Computed properties of PbGa2Se2Te2 (Cccm)

This crystal was built from BaGa2Se2Te2 (Cccm; itself a constructed crystal) by replacing Ba by Pb.

The geometry is from PBEsol (our DFT code, 420 eV cutoff) under symmetry constraints. Values from the hybrid HSE06 (our DFT code), the machine-learned potential PET-OMAD-S and r2SCAN (our DFT code) follow a separate relaxation.

Computing times, on virtual CPUs of a shared AMD EPYC server
Method | k-points | One run
PBEsol (our DFT code) | 4×4×2 | 51 s on 1 CPU
r2SCAN (our DFT code) | 4×4×2 | 61 s on 1 CPU
SCAN+rVV10 (VASP) | 4×4×2 | not given
HSE06 (our DFT code) | 3×3×2 | 72 s on 2 CPUs
HISS (our DFT code) | 3×3×2 | 82 s on 2 CPUs
PET-OMAD-S | n/a | under 1 s on 1 CPU
One run is the wall time to compute the 14-atom cell from scratch, at fixed geometry with those k-points, plus any analysis of its bands, orbitals and charges, which differs between methods. Semilocal runs correct the energies, forces and stresses of HSE06 (our DFT code) and HISS (our DFT code) for a coarse k-mesh, and a single run's time leaves them out.

Spin-orbit coupling is left out of the properties listed below, though the crystal holds Pb and Te. The HSE06 k-mesh is coarse, which can put its gap about 0.05 eV off.

Band gap (eV): PBEsol gives 1.03, HSE06 gives 1.82, r2SCAN gives 1.46
Formation energy (eV/atom): PBEsol gives −0.423, HSE06 gives −0.550, PET-OMAD-S gives −0.424, r2SCAN gives −0.551
Volume per atom (Å³): PBEsol gives 28.51, HSE06 gives 29.74, PET-OMAD-S gives 28.45, r2SCAN gives 29.94
Bulk modulus (GPa): PBEsol gives 34
Harmonic-mean electron mass (m_e): PBEsol gives 0.217, HSE06 gives 0.255, r2SCAN gives 0.263
Harmonic-mean hole mass (m_e): PBEsol gives 0.46, HSE06 gives 0.47, r2SCAN gives 0.50

In PBEsol the gap is indirect; the valence edge is mainly Te p and Se p.

At 0 K, PBEsol finds no imaginary vibration at the zone centre, though r2SCAN finds a vibration that is very soft or unstable.

The crystal is orthorhombic (Cccm). Its primitive cell in POSCAR format:
PbGa2Se2Te2
1.0
3.2518 -5.4679 0
3.2518 5.4679 0
0 0 11.2239
Ga Se Te Pb
4 4 4 2
Direct
0.7465 0.2763 0
0.2535 0.7237 0
0.2763 0.7465 0.5
0.7237 0.2535 0.5
0.1452 0.3038 0
0.8548 0.6962 0
0.3038 0.1452 0.5
0.6962 0.8548 0.5
0 0.5 0.3211
0 0.5 0.6789
0.5 0 0.1789
0.5 0 0.8211
0 0 0.25
0 0 0.75

Ga has 2 Se at 2.42 to 2.46 and 2 Te at 2.64 Å.